Relaxed structures: P2/c InNbO4(010) on I41/a CaWO4(112)

2 cells of InNbO4(010) on 1 of CaWO4(112), with [101] along [11-1]; the film is strained by +4.7% and −4.8% in the plane and −0.3% along its normal. The learned potential PET-MAD placed the film on the substrate, for up to three pairs of terminations. DFT then relaxed up to 6 Å on each side of the interface, with the rest of the substrate held and the rest of the film rigid, and the same atoms of each slab alone.

The interface (12 Ca, 16 In, 16 Nb, 112 O and 12 W atoms), relaxed in r2SCAN+rVV10:
168
Lattice="6.732 0 0 0 7.3846 0 0 0 56" pbc="T T F"
O 0.196 5.688 7.342
O 3.907 5.942 8.264
O 1.712 0.399 8.473
O 4.315 1.527 8.65
W 3.347 0.044 9.046
W 0.002 5.483 9.028
Ca 6.627 1.698 9.215
Ca 3.489 3.776 9.173
O 5.79 3.942 9.22
O 1.61 5.08 9.738
O 6.029 6.965 9.833
O 2.004 2.258 10.408
O 3.331 7.13 10.834
O 5.972 2.203 11.387
O 3.791 4.058 11.476
O 6.373 5.136 11.911
Ca 2.003 5.554 12.133
W 2.013 1.849 12.15
W 5.383 3.684 12.196
Ca 5.35 7.351 12.15
O 1.012 0.387 12.395
O 3.624 1.552 12.867
O 1.362 3.298 12.97
O 4.035 5.851 13.508
O 5.352 3.38 13.95
O 1.303 5.915 14.475
O 5.765 0.312 14.581
O 1.646 1.469 14.997
W 0.657 0 15.273
Ca 4.023 1.846 15.273
Ca 0.657 3.692 15.273
W 4.023 5.538 15.273
O 3.034 4.069 15.548
O 5.646 5.226 15.965
O 3.376 7.008 16.07
O 6.06 2.158 16.595
O 0.645 7.072 17.038
O 3.328 2.223 17.563
O 1.058 4.004 17.668
O 3.671 5.162 18.085
Ca 2.682 0 18.36
W 6.048 1.846 18.36
W 2.682 3.692 18.36
Ca 6.048 5.538 18.36
O 5.059 0.377 18.636
O 0.939 1.534 19.052
O 5.401 3.315 19.157
O 1.353 5.851 19.683
O 2.67 3.38 20.125
O 5.383 5.945 20.678
O 3.099 0.29 20.767
O 5.69 1.473 21.181
Ca 1.349 1.857 21.447
Ca 4.694 3.691 21.424
W 1.333 5.588 21.449
W 4.713 0.008 21.494
O 0.363 4.111 21.797
O 2.957 5.244 22.11
O 0.731 7.071 22.233
O 3.416 2.048 22.784
O 4.756 7.033 23.253
O 0.573 2.225 23.681
O 5.106 4.171 23.718
O 0.948 5.345 24.243
W 0.005 3.806 24.353
Ca 3.301 5.556 24.436
Ca 0.07 0.144 24.614
W 3.323 1.872 24.566
O 2.381 0.38 24.886
O 2.561 3.416 25.024
O 4.998 1.562 25.183
O 6.375 3.671 26.063
O 3.613 5.676 26.849
O 6.544 6.189 26.845
O 0.569 1.429 26.929
O 3.345 2.089 27.02
In 5.384 2.122 27.374
In 1.673 5.814 27.727
Nb 5.111 5.795 27.997
Nb 1.868 2.002 28.096
O 1.547 3.911 28.495
O 4.936 0.294 28.563
O 5.409 3.905 28.582
O 2.088 0.145 28.762
O 6.706 5.837 29.593
O 0.409 2.027 29.707
O 3.844 5.713 29.704
O 3.231 2.123 29.793
Nb 3.617 0.26 30.234
Nb 0.155 3.916 30.166
In 0.267 0.202 30.845
In 3.562 3.931 30.876
O 1.564 4.325 31.331
O 5.023 0.626 31.399
O 5.548 3.552 31.4
O 2.234 7.203 31.438
O 0.52 1.656 32.653
O 3.294 2.481 32.652
O 3.886 5.349 32.653
O 6.66 6.173 32.652
In 5.274 2.073 33.14
In 1.908 5.765 33.14
Nb 1.907 2.07 33.848
Nb 5.273 5.763 33.848
O 2.195 0.159 34.317
O 4.978 0.288 34.309
O 5.561 3.851 34.317
O 1.612 3.98 34.309
O 0.513 2.005 35.461
O 3.297 2.135 35.464
O 3.879 5.697 35.461
O 6.663 5.827 35.464
Nb 3.59 0.224 35.928
Nb 0.224 3.917 35.928
In 0.225 0.224 36.637
In 3.591 3.917 36.637
O 4.977 0.635 37.122
O 5.571 3.504 37.126
O 1.611 4.327 37.122
O 2.205 7.196 37.126
O 0.52 1.656 38.418
O 3.294 2.481 38.417
O 3.886 5.349 38.418
O 6.66 6.173 38.417
In 5.274 2.073 38.904
In 1.908 5.765 38.904
Nb 1.907 2.07 39.613
Nb 5.273 5.763 39.613
O 2.195 0.159 40.081
O 4.978 0.288 40.074
O 5.561 3.851 40.081
O 1.612 3.98 40.074
O 0.513 2.005 41.226
O 3.297 2.135 41.229
O 3.879 5.697 41.226
O 6.663 5.827 41.229
Nb 3.59 0.224 41.693
Nb 0.224 3.917 41.693
In 0.225 0.224 42.402
In 3.591 3.917 42.402
O 4.977 0.635 42.887
O 5.571 3.504 42.891
O 1.611 4.327 42.887
O 2.205 7.196 42.891
O 0.524 1.678 44.142
O 3.292 2.462 44.142
O 3.89 5.371 44.142
O 6.658 6.154 44.142
In 5.275 2.07 44.679
In 1.909 5.762 44.679
Nb 1.908 2.07 45.327
Nb 5.274 5.762 45.327
O 2.147 0.169 45.838
O 5.03 0.276 45.838
O 5.513 3.861 45.838
O 1.664 3.968 45.838
O 0.455 2.051 46.939
O 3.352 2.086 46.946
O 3.821 5.743 46.939
O 6.718 5.778 46.946
Nb 3.584 0.221 47.544
Nb 0.218 3.914 47.544
In 0.217 0.224 47.858
In 3.583 3.917 47.858
O 2.112 0.074 48.648
O 5.478 3.766 48.648
O 5.056 0.367 48.65
O 1.69 4.059 48.65

The strained slab of P2/c InNbO4(010) alone (16 In, 16 Nb and 64 O atoms), relaxed in r2SCAN+rVV10:
96
Lattice="6.732 0 0 0 7.3846 0 0 0 35.84" pbc="T T F"
O 0.425 1.929 7.045
O 3.374 2.22 7.042
O 3.787 5.622 7.046
O 0.004 5.913 7.041
In 5.265 2.076 7.843
In 1.894 5.769 7.843
Nb 1.9 2.075 8.141
Nb 5.263 5.767 8.141
O 2.13 0.213 8.759
O 5.039 0.245 8.759
O 1.674 3.938 8.758
O 5.496 3.905 8.759
O 0.456 2.025 9.844
O 3.352 2.128 9.841
O 3.823 5.718 9.845
O 6.719 5.82 9.84
Nb 3.586 0.23 10.365
Nb 0.22 3.922 10.365
In 0.22 0.229 11.005
In 3.585 3.921 11.006
O 4.971 0.618 11.55
O 1.605 4.31 11.55
O 5.567 3.535 11.551
O 2.201 7.227 11.551
O 0.516 1.662 12.804
O 3.29 2.486 12.803
O 3.882 5.354 12.804
O 6.655 6.179 12.803
In 5.27 2.078 13.291
In 1.904 5.771 13.291
Nb 1.902 2.076 14
Nb 5.268 5.768 14
O 2.19 0.165 14.468
O 4.973 0.294 14.46
O 5.556 3.857 14.468
O 1.607 3.986 14.46
O 0.509 2.011 15.612
O 3.293 2.14 15.615
O 3.875 5.703 15.612
O 6.659 5.833 15.615
Nb 3.586 0.23 16.079
Nb 0.22 3.922 16.079
In 0.221 0.23 16.788
In 3.587 3.922 16.788
O 4.973 0.641 17.273
O 5.567 3.51 17.277
O 1.607 4.333 17.273
O 2.201 7.202 17.277
O 0.516 1.662 18.569
O 3.29 2.486 18.568
O 3.882 5.354 18.569
O 6.655 6.179 18.568
In 5.27 2.078 19.056
In 1.904 5.771 19.056
Nb 1.902 2.076 19.764
Nb 5.268 5.768 19.764
O 2.19 0.165 20.233
O 4.973 0.294 20.225
O 5.556 3.857 20.233
O 1.607 3.986 20.225
O 0.509 2.011 21.377
O 3.293 2.14 21.38
O 3.875 5.703 21.377
O 6.659 5.833 21.38
Nb 3.586 0.23 21.844
Nb 0.22 3.922 21.844
In 0.221 0.23 22.553
In 3.587 3.922 22.553
O 4.973 0.641 23.038
O 5.567 3.51 23.042
O 1.607 4.333 23.038
O 2.201 7.202 23.042
O 0.52 1.684 24.293
O 3.288 2.467 24.293
O 3.886 5.376 24.293
O 6.654 6.159 24.293
In 5.27 2.075 24.83
In 1.904 5.768 24.83
Nb 1.904 2.075 25.478
Nb 5.27 5.768 25.478
O 2.143 0.174 25.989
O 5.026 0.281 25.989
O 5.509 3.867 25.989
O 1.659 3.974 25.989
O 0.45 2.057 27.09
O 3.347 2.092 27.097
O 3.816 5.749 27.09
O 6.713 5.784 27.097
Nb 3.58 0.227 27.695
Nb 0.214 3.919 27.695
In 0.213 0.23 28.009
In 3.579 3.922 28.009
O 2.107 0.08 28.8
O 5.052 0.372 28.802
O 5.473 3.772 28.8
O 1.686 4.064 28.802
